Relaxed structures: amorphous SiO2/HfO2 with an oxide layer of 50% Be and 50% Sr

Each slab has the added oxide between SiO2 below and HfO2 above. Learned potentials melted, quenched and relaxed it. DFT then relaxed only its middle, for up to 12 steps.

A slab (Be4Hf24O104Si24Sr4), relaxed in r2SCAN:
160
Lattice="10.5 0 0 0 10.5 0 0 0 28" pbc="T T F"
O 6.786 10.088 5.05
O 4.285 0.281 5.243
O 1.712 0.873 5.178
O 9.535 0.22 5.255
O 4.627 8.132 5.309
O 7.779 2.079 5.609
O 3.583 2.873 5.602
O 4.343 5.45 5.557
O 2.183 6.984 5.624
Si 5.308 9.598 5.66
Si 8.001 0.454 5.788
Si 3.167 1.306 5.811
O 9.868 6.897 5.934
Si 0.483 0.132 5.99
Si 3.774 6.914 6.021
O 8.024 4.979 6.201
O 0.832 9.074 6.263
Si 4.42 4.039 6.384
Si 0.841 7.464 6.412
Si 7.532 3.424 6.533
O 5.934 3.531 6.591
Si 8.569 6.41 6.823
O 7.524 7.674 7.065
O 5.565 9.463 7.257
O 7.997 10.326 7.317
O 0.487 0.898 7.436
O 3.092 1.121 7.416
O 3.866 6.94 7.665
Si 7.041 9.083 7.819
O 8.294 2.97 7.884
O 3.903 4.361 7.899
O 1.005 6.893 7.936
O 9.058 6.115 8.334
Si 1.804 0.98 8.381
O 0.626 4.492 8.714
Si 3.947 5.738 8.772
Si 0.089 5.991 8.861
O 1.989 10.06 9.089
O 1.711 2.196 9.396
O 5.449 5.776 9.44
O 6.875 8.877 9.441
Si 8.263 2.858 9.506
Si 0.722 3.352 9.862
O 7.517 4.223 9.991
O 2.919 5.671 10.026
O 7.715 1.489 10.112
O 9.742 2.868 10.146
O 4.33 9.237 10.089
O 0.065 6.568 10.373
Si 2.808 9.636 10.397
Si 6.008 4.619 10.457
O 5.075 3.346 10.593
Si 5.804 9.204 10.767
O 1.949 8.401 10.963
Sr 8.106 7.239 11.149
O 1.272 3.982 11.221
O 2.777 0.376 11.431
O 6.224 0.104 11.471
Si 7.792 0.603 11.51
Si 2.469 5.026 11.479
O 8.764 9.809 11.48
Si 0.926 7.348 11.565
O 6.204 5.361 11.916
O 5.984 8.063 11.86
Be 4.656 3.303 12.048
O 1.843 6.258 12.338
O 3.524 4.316 12.417
O 10.26 7.907 12.488
Be 9.804 9.5 12.689
O 8.234 1.495 12.814
O 0.545 0.08 12.934
Si 2.158 0.217 12.918
O 8.073 4.277 13.235
Be 8.708 2.916 13.264
O 5.575 3.159 13.279
Si 6.498 4.499 13.336
O 2.937 9.435 13.671
O 2.71 1.404 13.916
O 9.11 9.464 14.148
Sr 4.821 7.573 14.183
O 9.802 2.728 14.293
O 6.013 5.394 14.6
Hf 9.519 0.75 14.784
Sr 3.425 3.663 14.767
Sr 9.988 7.308 14.954
Be 10.251 3.756 15.328
O 0.479 5.093 15.26
Hf 2.821 10.488 15.463
O 0.823 0.872 15.662
O 1.719 8.779 15.964
O 4.744 0.456 16.249
O 8.182 0.702 16.406
O 5.017 3.458 16.594
O 8.053 6.469 16.56
O 5.202 6.971 16.574
O 2.67 6.34 16.669
O 10.261 3.262 16.828
O 7.522 3.48 16.795
Hf 6.316 5.332 16.808
O 2.293 3.364 16.934
Hf 6.251 1.859 16.974
Hf 1.146 5.194 17.206
O 2.446 0.164 17.407
O 0.136 7.341 17.41
Hf 1.019 1.709 17.54
Si 1.123 8.691 17.48
O 0.042 9.895 17.791
Hf 3.874 6.953 18.185
Hf 8.747 0.053 18.375
Hf 3.752 3.541 18.413
Hf 8.851 3.487 18.352
O 4.951 5.224 18.444
Hf 8.81 6.824 18.355
Hf 4.03 0.006 18.536
O 10.059 5.15 18.535
O 4.803 8.767 18.492
O 4.986 1.797 18.57
O 2.168 8.465 18.723
O 7.461 1.673 18.759
O 9.977 1.732 18.781
O 7.535 5.228 18.808
O 7.991 8.717 18.756
O 2.386 5.138 18.908
O 2.389 1.921 19.003
O 3.497 3.472 20.521
O 8.748 3.468 20.517
O 3.498 6.971 20.52
O 8.747 6.967 20.518
O 3.497 10.469 20.52
O 8.746 10.467 20.518
O 0.969 3.468 20.716
O 6.219 3.467 20.715
O 0.969 6.97 20.715
O 6.218 6.967 20.713
O 0.969 10.47 20.716
O 6.218 10.468 20.713
Hf 2.081 1.719 21.004
Hf 7.331 1.718 21
Hf 2.082 5.221 21.004
Hf 7.332 5.218 21
Hf 2.083 8.72 21.003
Hf 7.331 8.718 21.001
Hf 4.746 3.468 22.105
Hf 9.994 3.467 22.104
Hf 4.745 6.967 22.104
Hf 9.994 6.967 22.103
Hf 4.745 10.467 22.105
Hf 9.995 10.467 22.104
O 0.64 1.717 22.528
O 3.448 1.721 22.478
O 5.89 1.717 22.526
O 8.697 1.72 22.475
O 0.638 5.218 22.526
O 3.448 5.224 22.48
O 5.89 5.217 22.526
O 8.698 5.219 22.476
O 0.64 8.718 22.528
O 3.448 8.721 22.479
O 5.891 8.717 22.524
O 8.697 8.719 22.476

A slab (Be4Hf24O104Si24Sr4), relaxed in r2SCAN:
160
Lattice="10.5 0 0 0 10.5 0 0 0 28" pbc="T T F"
O 10.209 9.089 5.187
O 7.659 10.104 5.177
O 9.969 1.146 5.274
O 5.818 1.536 5.292
O 5.078 9.391 5.252
O 4.571 6.675 5.368
O 2.568 8.235 5.387
O 1.618 2.688 5.537
O 4.926 4.071 5.739
Si 9.177 10.267 5.707
Si 6.171 0 5.753
O 2.42 5.132 5.779
Si 4.148 8.184 5.841
O 7.561 3.459 5.927
Si 1.2 8.951 5.901
O 1.77 10.483 5.913
Si 0.911 1.338 6.043
Si 6.017 2.934 6.131
Si 4.015 5.354 6.156
Si 1.333 4.062 6.372
O 10.188 4.301 6.379
Si 8.727 3.839 7.016
O 0.701 8.116 7.205
O 9.097 10.41 7.348
O 6.209 0.022 7.383
O 4.386 8.223 7.464
O 0.667 1.459 7.643
O 5.759 2.565 7.702
O 4.184 5.686 7.765
O 1.819 3.884 7.894
O 8.077 5.046 7.877
O 8.884 2.545 7.989
Si 9.695 1.157 8.233
Si 5.887 1.155 8.493
Si 4.749 7.035 8.524
O 6.361 6.863 8.735
Si 0.97 7.788 8.74
O 1.343 6.243 8.927
Si 1.177 4.649 9.178
Si 7.499 5.788 9.156
O 2.229 8.668 9.332
O 4.515 0.876 9.355
O 10.196 4.178 9.553
O 7.013 1.312 9.666
O 10.276 8.294 9.712
O 9.855 0.754 9.775
O 8.64 6.46 10.005
O 4.107 7.016 10.002
O 6.834 4.683 10.123
O 1.801 4.159 10.617
Si 3.119 8.17 10.575
Si 9.105 7.803 10.745
Be 0.278 3.615 10.846
Si 4.271 0.442 10.885
O 7.833 8.716 11.034
O 4.186 9.329 11.02
Si 7.024 1.464 11.278
Si 9.866 1.052 11.354
O 2.954 1.085 11.557
O 10.303 2.527 11.733
Si 6.797 4.521 11.715
O 5.639 0.705 11.784
O 8.342 0.769 11.9
O 6.946 2.92 11.942
O 2.425 7.582 11.872
O 0.446 0.084 12.143
Sr 3.067 5.205 12.247
O 9.703 7.392 12.227
O 5.424 5.069 12.303
O 8.014 5.242 12.629
Si 1.952 0.53 12.746
Sr 6.261 8.831 12.661
Be 8.586 6.763 13.053
Be 2.681 8.181 13.328
O 2.511 9.715 13.442
O 1.734 1.682 13.846
Be 8.676 4.39 13.845
O 10.121 4.005 14.019
O 4.1 7.402 13.957
O 7.911 7.512 14.232
Sr 10.327 8.973 14.173
Sr 6.012 5.804 14.479
O 1.728 7.385 14.46
O 9.219 0.913 14.844
Hf 0.083 2.364 14.82
O 3.321 5.052 14.927
O 7.708 4.251 14.997
Si 3.048 6.681 15.017
O 1.49 2.544 16.511
O 9.384 9.361 16.49
O 1.436 10.043 16.478
O 4.046 2.475 16.608
O 9.473 2.725 16.608
O 3.637 6.938 16.555
O 6.884 9.646 16.608
Hf 8.3 0.774 16.663
O 1.411 5.65 16.658
O 9.226 6.032 16.709
O 6.69 6.205 16.711
O 6.926 2.415 16.765
Hf 2.792 4.196 16.795
Hf 8.136 4.285 16.901
Hf 8.204 7.771 16.937
O 3.929 9.484 16.991
Hf 2.902 0.824 17.054
Si 3.337 8.115 17.64
O 4.423 4.507 18.006
Hf 0.308 9.587 18.039
Hf 5.537 2.574 18.137
O 9.684 0.794 18.207
Hf 0.219 5.954 18.153
Hf 0.273 2.602 18.261
Hf 5.605 6.076 18.317
Hf 5.733 9.715 18.254
O 9.804 7.801 18.366
O 4.471 0.853 18.46
O 9.648 4.282 18.526
O 1.931 8.03 18.453
O 6.898 4.361 18.64
O 6.999 0.787 18.689
O 1.746 0.914 18.68
O 1.777 4.143 18.664
O 4.523 7.825 18.709
O 7.069 7.888 18.656
O 0.633 2.581 20.324
O 5.884 2.583 20.328
O 0.638 6.084 20.326
O 5.887 6.082 20.327
O 0.636 9.586 20.327
O 5.887 9.585 20.328
O 3.162 2.583 20.526
O 8.412 2.582 20.523
O 3.165 6.081 20.524
O 8.415 6.082 20.521
O 3.164 9.583 20.524
O 8.413 9.583 20.531
Hf 2.051 0.832 20.809
Hf 7.301 0.832 20.813
Hf 2.051 4.332 20.811
Hf 7.3 4.332 20.81
Hf 2.053 7.832 20.81
Hf 7.302 7.832 20.812
Hf 4.636 2.582 21.915
Hf 9.888 2.581 21.911
Hf 4.639 6.081 21.914
Hf 9.887 6.081 21.912
Hf 4.638 9.582 21.913
Hf 9.891 9.581 21.915
O 0.686 0.833 22.284
O 3.493 0.833 22.337
O 5.934 0.834 22.286
O 8.745 0.834 22.339
O 0.683 4.332 22.281
O 3.492 4.333 22.339
O 5.934 4.331 22.284
O 8.743 4.332 22.334
O 0.685 7.834 22.283
O 3.494 7.833 22.336
O 5.935 7.83 22.285
O 8.744 7.83 22.338

A slab (Be4Hf24O104Si24Sr4), relaxed in r2SCAN:
160
Lattice="10.5 0 0 0 10.5 0 0 0 29" pbc="T T F"
O 7.376 3.233 5.278
O 6.539 0.26 5.686
Si 7.037 1.801 6.063
O 9.09 5.178 6.178
O 6.461 5.6 6.232
Si 7.638 4.477 6.319
O 8.537 1.467 6.591
O 10.352 9.984 6.647
O 4.227 7.091 6.692
O 5.668 2.308 6.803
O 6.605 8.215 6.75
O 0.634 2.072 6.871
O 10.481 7.232 6.906
Si 6.073 9.755 6.902
O 4.453 9.65 7.04
Si 5.798 6.813 7.061
Si 9.944 0.983 7.177
O 2.06 8.692 7.173
O 3.15 3.108 7.268
O 0.946 4.693 7.28
Si 10.15 5.696 7.303
Si 0.469 8.68 7.423
Si 3.575 8.362 7.51
Si 1.544 3.213 7.609
O 7.687 3.846 7.817
Si 4.573 2.698 7.929
O 6.627 10.364 8.318
O 5.784 6.479 8.668
O 9.738 0.863 8.778
O 5.279 3.87 8.843
O 9.519 5.755 8.797
O 4.537 1.378 8.885
O 0.088 8.867 9.005
O 3.736 7.984 9.098
O 1.504 2.949 9.197
Si 6.876 3.673 9.201
Si 5.978 0.838 9.45
O 6.945 2.161 9.774
Si 4.654 6.849 9.833
Si 0.058 10.324 9.785
O 1.451 0.608 10.19
Si 8.734 5.794 10.196
O 7.415 4.769 10.258
O 3.698 5.601 10.274
O 8.391 7.343 10.52
Si 1.705 2.197 10.612
O 6.045 0.036 10.828
O 3.031 3.09 11.02
O 9.792 9.798 11.088
O 5.363 7.402 11.16
O 9.648 5.084 11.304
Si 3.053 4.694 11.457
Si 9.109 8.387 11.584
O 1.636 5.358 11.944
O 0.849 2.351 11.988
O 10.254 7.411 12.227
Si 6.66 10.193 12.327
Si 0.109 5.807 12.416
O 7.888 9.09 12.389
O 4.119 4.537 12.691
Sr 6.444 3.342 12.795
Si 5.217 7.76 12.762
O 5.443 9.357 12.989
O 7.09 1.036 13.077
O 3.8 7.355 13.335
O 6.471 6.961 13.48
Si 1.198 2.081 13.597
O 10.116 5.239 13.829
O 1.179 0.531 13.923
O 2.647 2.736 14.039
Be 9.489 3.893 14.19
Si 3.562 4.117 14.226
O 10.44 2.717 14.397
O 0.92 8.345 14.439
Be 1.634 9.749 14.613
O 8.047 3.542 14.71
O 2.66 5.27 14.787
O 4.997 3.694 14.898
Sr 8.798 0.97 15
Si 7.139 7.223 14.954
Hf 2.663 7.403 15.013
O 8.667 7.699 14.982
O 2.923 9.417 15.401
O 6.897 5.808 15.774
O 6.229 8.169 15.907
Hf 10.242 8.185 16.136
Hf 6.643 3.748 16.235
O 10.488 10.11 16.406
O 6.318 1.793 16.518
O 1.25 6.857 16.54
Sr 3.493 0.933 16.607
O 3.785 6.806 16.593
Sr 10.169 5.044 16.904
Hf 5.636 6.777 17.23
O 5.371 4.667 17.677
O 1.407 1.588 17.808
O 8.748 1.79 17.758
O 8.01 4.368 17.8
O 1.639 4.422 17.92
O 9.538 7.404 17.876
O 8.348 9.813 17.913
O 5.103 10.123 17.869
Hf 6.821 0.651 18.128
Hf 2.603 6.215 18.231
Hf 10.285 0.563 18.258
O 7.118 6.953 18.722
Be 7.377 5.425 18.814
O 4.458 7.202 18.899
O 3.605 2.268 18.983
O 1.66 7.513 19.162
Hf 1.686 3.016 19.293
Hf 8.538 8.396 19.258
O 6.6 2.145 19.401
Hf 4.988 3.565 19.435
Hf 8.653 3.144 19.471
Hf 4.742 9.024 19.485
O 10.392 9.567 19.746
O 10.327 1.96 19.778
O 10.039 4.539 19.788
O 3.28 4.726 19.862
O 2.968 9.734 19.926
O 6.719 9.7 19.88
O 6.835 4.626 19.98
Be 1.529 8.79 19.963
O 1.472 3.377 21.545
O 4.966 3.378 21.544
O 8.469 3.382 21.539
O 1.466 8.629 21.542
O 4.975 8.63 21.54
O 8.465 8.63 21.542
O 1.468 0.653 21.742
O 4.971 0.653 21.735
O 8.469 0.658 21.726
O 1.471 5.903 21.737
O 4.969 5.905 21.733
O 8.468 5.906 21.735
Hf 3.219 4.788 22.029
Hf 6.718 4.79 22.024
Hf 10.218 4.792 22.025
Hf 3.218 10.041 22.025
Hf 6.721 10.038 22.024
Hf 10.216 10.041 22.026
Hf 1.468 2.126 23.129
Hf 4.971 2.123 23.126
Hf 8.469 2.125 23.121
Hf 1.469 7.375 23.125
Hf 4.97 7.375 23.124
Hf 8.468 7.375 23.126
O 6.723 0.974 23.549
O 3.218 3.416 23.503
O 6.717 3.415 23.495
O 10.217 3.418 23.496
O 3.219 8.668 23.494
O 6.718 8.667 23.5
O 10.213 8.668 23.497
O 3.22 0.975 23.552
O 10.214 0.977 23.552
O 3.22 6.227 23.553
O 6.717 6.224 23.552
O 10.218 6.226 23.551

A slab (Be4Hf24O104Si24Sr4), relaxed in r2SCAN:
160
Lattice="10.5 0 0 0 10.5 0 0 0 28" pbc="T T F"
O 6.931 1.698 5.03
O 6.355 4.455 5.26
O 7.755 9.486 5.254
O 8.863 3.273 5.379
O 6.727 7.056 5.529
O 9.401 7.14 5.617
Si 7.271 3.165 5.674
Si 6.895 0.259 5.832
O 5.298 10.439 5.834
O 0.881 2.665 5.867
O 4.234 6.1 5.944
Si 8.002 7.991 5.916
Si 5.842 5.8 6.075
O 1.516 6.285 6.083
O 3.029 1.208 6.452
Si 10.006 3.238 6.516
O 3.01 3.944 6.474
Si 10.464 6.344 6.623
Si 2.876 5.554 6.668
Si 2.219 2.569 6.786
Si 4.367 0.51 7.037
O 10.113 4.796 6.962
O 7.133 3.147 7.287
O 7.339 0.576 7.39
O 8.03 8.326 7.501
O 6.109 5.636 7.662
O 9.803 2.257 7.835
O 5.075 1.674 7.94
O 10.271 7.116 8.047
O 4.183 9.731 8
Si 6.678 1.872 8.157
O 2.779 5.827 8.268
O 1.797 2.549 8.366
Si 8.895 7.682 8.706
Si 6.355 6.563 8.994
Si 0.308 2.49 9.069
O 5.866 8.136 9.128
O 7.943 6.554 9.32
Si 4.436 8.908 9.376
O 6.99 1.74 9.705
O 3.478 7.688 9.739
O 10.197 3.808 9.838
Si 2.723 6.284 9.838
O 9.618 8.494 9.965
O 0.21 1.27 10.11
O 5.633 5.684 10.054
O 1.226 6.686 10.398
O 1.588 9.289 10.733
O 4.159 9.917 10.656
Si 0.502 8.093 10.828
O 5.307 3.304 11.029
O 3.388 5.262 10.968
Si 6.62 2.37 11.17
Si 9.505 3.765 11.326
Si 5.009 4.898 11.283
O 8.069 3.038 11.485
Si 2.783 10.041 11.561
Si 0.623 1.342 11.701
O 2.251 1.083 11.751
Sr 8.184 9.848 11.949
O 0.212 2.905 12.119
O 9.314 5.14 12.094
O 6.368 1.148 12.175
O 7.421 7.725 12.292
O 0.002 8.05 12.361
O 10.284 0.374 12.598
O 5.822 5.303 12.58
Hf 7.673 6.131 13.142
O 2.958 9.404 13.058
Sr 0.784 4.746 13.679
Si 6.347 1.107 13.913
Si 0.195 7.649 13.941
O 1.761 7.014 14.07
O 7.663 0.228 14.184
Be 4.116 9.599 14.19
O 4.931 0.335 14.266
O 9.553 6.611 14.275
Be 2.208 8.627 14.319
O 6.259 2.607 14.445
O 6.775 6.313 14.915
O 0.593 8.933 14.883
Sr 9.898 0.828 14.99
O 4.016 5.722 15.111
O 0.433 3.2 15.233
O 3.551 8.504 15.194
Be 2.899 6.805 15.342
Sr 4.125 2.741 15.599
Si 5.493 5.886 15.745
O 5.775 4.591 16.732
O 2.227 6.92 16.821
O 1.657 1.546 16.883
O 9.021 1.937 17.031
O 9.016 4.433 17.029
O 5.445 7.044 16.957
O 9.116 9.745 16.957
O 5.771 1.923 17.118
O 5.674 9.572 17.076
Hf 0.405 3.217 17.195
O 9.082 7.261 17.152
O 2.077 9.483 17.207
Hf 7.377 3.224 17.382
O 2.382 4.022 17.417
Hf 0.3 8.537 17.377
Hf 3.869 8.585 17.387
Hf 7.44 8.598 17.435
Be 3.381 3.485 18.472
Hf 9.104 5.797 18.522
Hf 2.032 0.603 18.556
Hf 5.638 0.629 18.573
Hf 9.134 0.677 18.61
Hf 2.14 5.821 18.564
O 0.376 4.805 18.661
Hf 5.613 5.823 18.683
O 7.285 4.703 18.845
O 0.275 9.955 18.842
O 3.884 10.094 18.765
O 7.413 10 18.853
O 0.311 2.028 19.049
O 3.706 2.101 18.997
O 3.957 4.774 19.044
O 0.476 7.288 18.97
O 3.841 7.318 19.005
O 7.233 7.297 18.992
O 7.408 2.047 19.07
O 2.099 0.904 20.711
O 5.601 0.905 20.71
O 9.097 0.898 20.708
O 9.102 6.148 20.707
O 2.093 6.153 20.709
O 5.599 6.155 20.706
O 2.099 3.429 20.899
O 5.598 3.431 20.897
O 9.098 3.424 20.903
O 2.099 8.679 20.9
O 5.598 8.681 20.898
O 9.1 8.675 20.899
Hf 0.349 2.31 21.192
Hf 3.849 2.314 21.192
Hf 7.347 2.311 21.193
Hf 0.348 7.559 21.193
Hf 3.847 7.565 21.189
Hf 7.348 7.562 21.187
Hf 2.098 4.897 22.291
Hf 5.599 4.898 22.288
Hf 9.099 4.896 22.291
Hf 2.099 10.146 22.292
Hf 5.6 10.147 22.291
Hf 9.099 10.145 22.291
O 0.346 0.936 22.663
O 3.849 0.939 22.662
O 7.349 0.938 22.667
O 0.35 3.745 22.718
O 3.849 3.748 22.717
O 7.346 3.748 22.718
O 0.346 6.186 22.668
O 3.847 6.189 22.659
O 7.348 6.189 22.659
O 0.349 8.995 22.719
O 3.85 8.997 22.719
O 7.348 8.996 22.714

A slab (Be4Hf24O104Si24Sr4), relaxed in r2SCAN:
160
Lattice="10.5 0 0 0 10.5 0 0 0 29" pbc="T T F"
O 0.493 5.216 5.477
O 2.573 7.153 5.665
O 10.473 7.84 5.92
O 10.097 2.412 6.08
Si 1.056 6.641 6.102
O 5.292 7.533 6.184
O 3.752 9.564 6.217
O 7.954 8.522 6.33
Si 0.107 3.94 6.469
O 7.368 5.939 6.544
Si 3.743 7.962 6.517
O 5.491 1.182 6.683
Si 6.806 7.455 6.8
O 10.063 10.273 6.807
Si 9.496 8.738 6.872
O 2.925 1.389 6.955
Si 4.159 0.345 7.109
O 8.011 1.134 7.217
Si 9.605 1.288 7.188
O 1.523 3.655 7.173
O 6.892 3.44 7.337
O 9.396 4.462 7.406
Si 6.64 1.864 7.614
Si 7.82 4.749 7.57
O 1.114 6.364 7.694
Si 2.595 2.684 7.846
O 3.295 7.754 8.081
O 3.906 3.559 8.165
O 6.683 7.696 8.412
O 9.544 8.254 8.433
O 5.128 5.672 8.633
O 4.412 10.347 8.645
O 10.08 1.79 8.682
Si 2.109 6.927 8.826
O 7.615 5.301 9.088
O 6.284 1.548 9.18
O 2.072 2.208 9.282
Si 4.027 4.717 9.286
Si 6.416 6.373 9.296
O 2.705 5.666 9.621
O 1.369 8.019 9.713
Si 10.252 7.988 9.839
Si 5.298 0.416 9.891
Si 0.581 2.094 9.903
O 9.909 6.543 10.492
O 4.512 4.258 10.738
O 0.089 3.36 10.781
O 6.227 9.927 10.793
O 4.121 0.9 10.914
O 6.218 6.577 10.852
O 0.493 0.918 10.954
O 9.955 9.092 10.964
Sr 6.786 4.208 11.477
Si 0.461 10.059 11.785
O 2.05 9.712 11.879
Si 3.384 0.105 12.134
Si 10.143 6.503 12.106
Sr 4.159 6.622 12.235
Si 10.176 3.437 12.371
Si 6.082 9.823 12.46
O 4.45 9.466 12.612
O 8.658 3.118 12.682
O 0.021 5.004 12.7
O 8.703 6.838 12.712
O 0.938 7.192 12.724
O 2.998 1.309 13.148
O 6.73 8.469 13.115
O 6.487 0.645 13.198
O 10.252 10.312 13.19
O 0.746 2.691 13.357
O 6.398 5.774 13.542
Si 7.398 7.076 13.582
Be 1.071 5.933 13.771
O 2.584 5.395 13.889
Si 1.891 1.907 14.137
Sr 7.447 2.174 14.688
Be 3.249 4.25 14.798
Si 10.293 10.37 14.812
O 1.242 0.709 15.045
O 4.49 6.913 14.998
O 0.177 6.255 15.086
Be 3.015 6.321 15.125
O 4.819 4.078 15.178
O 7.713 7.09 15.208
O 2.662 2.748 15.311
O 9.044 0.634 15.424
O 10.367 8.921 15.45
O 3.66 9.895 15.447
Hf 6.059 5.628 15.685
Be 0.636 7.655 15.799
O 7.786 4.513 15.87
O 2.232 7.473 15.982
O 2.904 5.148 16.24
Hf 9.271 5.705 16.424
Hf 4.018 8.286 16.465
Sr 7.896 9.223 16.562
Hf 2.717 0.519 16.75
Hf 3.875 3.633 17.192
O 5.808 7.414 17.206
O 6.398 0.391 17.321
O 0.179 4.554 17.268
O 0.243 7.286 17.441
O 0.993 0.256 17.581
O 5.655 4.408 17.606
O 3.918 1.755 17.784
Hf 1.854 6.006 17.753
O 3.752 9.719 18.009
O 8.47 6.412 18.18
O 3.462 7.048 18.388
O 2.466 4.168 18.507
Hf 5.303 0.418 18.814
O 8.749 3.456 18.819
O 8.973 9.334 18.76
Hf 0.166 3.834 19.148
Hf 6.91 3.91 19.122
Hf 10.445 0.13 19.189
Hf 5.263 7.325 19.18
Hf 9.784 7.536 19.201
O 6.161 2.17 19.649
O 0.678 5.802 19.631
O 0.722 2.028 19.695
O 0.839 9.006 19.749
O 5.982 9.115 19.652
O 6.271 5.719 19.773
O 4.824 0.39 21.347
O 10.074 0.387 21.343
O 4.824 3.893 21.349
O 10.075 3.888 21.339
O 4.823 7.389 21.349
O 10.072 7.387 21.34
O 2.103 0.386 21.546
O 7.353 0.386 21.533
O 2.105 3.885 21.543
O 7.354 3.886 21.534
O 2.104 7.388 21.544
O 7.35 7.384 21.541
Hf 0.991 2.136 21.828
Hf 6.239 2.135 21.824
Hf 0.991 5.636 21.825
Hf 6.236 5.634 21.832
Hf 0.99 9.135 21.828
Hf 6.238 9.136 21.827
Hf 3.578 0.386 22.934
Hf 8.824 0.384 22.925
Hf 3.576 3.886 22.935
Hf 8.827 3.883 22.924
Hf 3.576 7.386 22.936
Hf 8.827 7.382 22.926
O 4.874 2.139 23.301
O 7.68 2.134 23.348
O 10.122 2.139 23.299
O 4.873 5.637 23.311
O 10.122 5.633 23.296
O 4.875 9.138 23.305
O 7.682 9.137 23.349
O 10.123 9.132 23.299
O 2.431 2.136 23.36
O 2.43 5.637 23.355
O 7.681 5.632 23.354
O 2.432 9.137 23.359

A slab (Be4Hf24O104Si24Sr4), relaxed in r2SCAN:
160
Lattice="10.5 0 0 0 10.5 0 0 0 28" pbc="T T F"
O 1.396 0.926 5.173
O 4.021 1.155 5.214
O 2.792 8.955 5.219
O 6.609 2.054 5.368
O 0.823 3.657 5.478
Si 2.76 0.124 5.633
O 9.337 1.757 5.62
O 4.731 3.863 5.743
O 4.261 6.503 5.67
Si 0.438 2.083 5.863
Si 5.057 2.26 5.901
O 1.676 6.366 6.067
Si 2.963 7.455 6.05
O 9.622 5.495 6.279
Si 7.914 2.068 6.373
Si 0.707 5.04 6.417
Si 5.08 5.308 6.468
O 6.716 5.609 6.481
Si 8.201 5.135 7.05
O 8.079 3.522 7.077
O 2.84 0.066 7.252
O 0.707 1.94 7.445
O 5.08 1.998 7.514
O 3.342 8.028 7.527
O 7.493 1.018 7.564
O 5.368 9.921 7.827
O 1.086 4.467 7.929
O 4.499 5.243 7.997
Si 3.788 9.513 8.02
Si 6.01 0.874 8.243
O 8.447 5.785 8.507
Si 0.792 3.009 8.648
Si 4.936 5.484 9.504
O 9.958 2.717 9.593
O 3.586 9.317 9.646
O 5.941 4.208 9.721
O 6.034 1.267 9.794
O 1.938 3.13 9.838
O 5.696 6.922 9.754
Si 8.8 6.069 10.041
O 3.513 5.266 10.232
O 6.625 9.41 10.241
O 8.281 7.564 10.254
O 10.335 6.093 10.501
Si 6.739 7.866 10.636
O 1.835 7.673 10.794
Si 6.833 0.368 10.884
O 8.402 0.864 10.868
Si 2.597 4.158 10.926
Si 9.662 1.875 10.964
O 8.038 5.014 11.008
Si 3.148 8.603 11.049
Si 6.542 4.397 11.198
O 0.502 0.993 11.264
Si 0.96 6.553 11.56
O 1.669 5.117 11.898
O 2.67 9.957 11.894
O 6.777 3.005 12.034
O 3.355 3.201 12.005
O 5.489 5.287 11.958
O 4.112 7.84 12.096
O 6.648 7.637 12.216
O 6.157 0.39 12.329
O 9.436 2.841 12.29
Si 1.413 0.314 12.393
Be 5.465 6.693 12.65
O 0.511 7.2 13.016
Si 8.056 3.171 13.123
Be 6.19 1.66 13.186
O 0.461 9.873 13.31
O 2.028 1.417 13.419
Si 3.23 2.503 13.443
O 7.863 4.61 13.81
O 4.682 1.822 13.869
Sr 4.544 9.625 13.9
O 7.611 1.873 13.974
Si 0.722 8.439 14.126
O 5.627 6.234 14.2
Be 6.343 4.877 14.336
Sr 7.897 7.269 14.281
O 3.083 3.442 14.765
O 2.197 8.395 14.796
Sr 3.364 6.038 14.853
Sr 9.33 0.588 15.094
O 9.897 8.497 15.06
O 6.374 8.952 15.107
Be 4.612 2.813 15.246
O 5.839 3.744 15.219
O 4.438 2.28 16.734
O 4.28 7.498 16.748
O 0.755 2.171 16.768
O 8.056 2.201 16.834
O 7.93 7.459 16.841
O 4.279 10.011 16.801
O 0.875 4.68 16.898
O 4.029 4.849 16.88
O 0.835 9.966 16.894
O 8.15 10.015 16.898
O 8.004 4.704 16.958
O 0.923 7.411 16.961
Hf 6.097 8.671 16.997
Hf 2.559 3.411 17.181
Hf 6.354 3.399 17.171
Hf 2.58 8.657 17.19
Hf 9.682 8.552 17.263
Hf 9.687 3.414 17.375
Hf 4.418 0.794 18.344
Hf 0.888 0.779 18.417
Hf 7.927 0.762 18.439
Hf 4.351 6.091 18.408
Hf 7.849 6.102 18.421
O 2.652 1.912 18.534
Hf 0.914 6.035 18.458
O 6.095 7.157 18.525
O 6.176 1.901 18.552
O 9.626 7.133 18.72
O 2.658 7.202 18.698
O 9.667 1.93 18.762
O 6.107 4.638 18.793
O 2.629 9.899 18.848
O 6.152 9.91 18.757
O 2.56 4.596 18.894
O 9.69 4.644 18.931
O 9.684 9.869 18.912
O 0.887 0.529 20.544
O 4.397 0.529 20.546
O 7.887 0.53 20.547
O 0.891 5.78 20.544
O 4.395 5.778 20.545
O 7.889 5.78 20.545
O 0.891 3.249 20.733
O 4.393 3.248 20.735
O 7.896 3.25 20.737
O 0.887 8.501 20.747
O 4.391 8.5 20.744
O 7.885 8.499 20.746
Hf 2.643 4.363 21.022
Hf 6.144 4.366 21.022
Hf 9.643 4.364 21.023
Hf 2.639 9.611 21.028
Hf 6.139 9.616 21.033
Hf 9.636 9.613 21.03
Hf 0.889 1.777 22.127
Hf 4.391 1.777 22.129
Hf 7.891 1.778 22.131
Hf 0.888 7.023 22.133
Hf 4.389 7.024 22.133
Hf 7.886 7.024 22.134
O 2.639 0.477 22.5
O 6.14 0.481 22.51
O 9.636 0.478 22.503
O 2.64 2.919 22.547
O 6.142 2.924 22.548
O 2.639 5.724 22.5
O 6.14 5.726 22.504
O 9.64 5.726 22.502
O 9.644 2.922 22.553
O 2.639 8.167 22.556
O 6.136 8.171 22.562
O 9.635 8.168 22.558
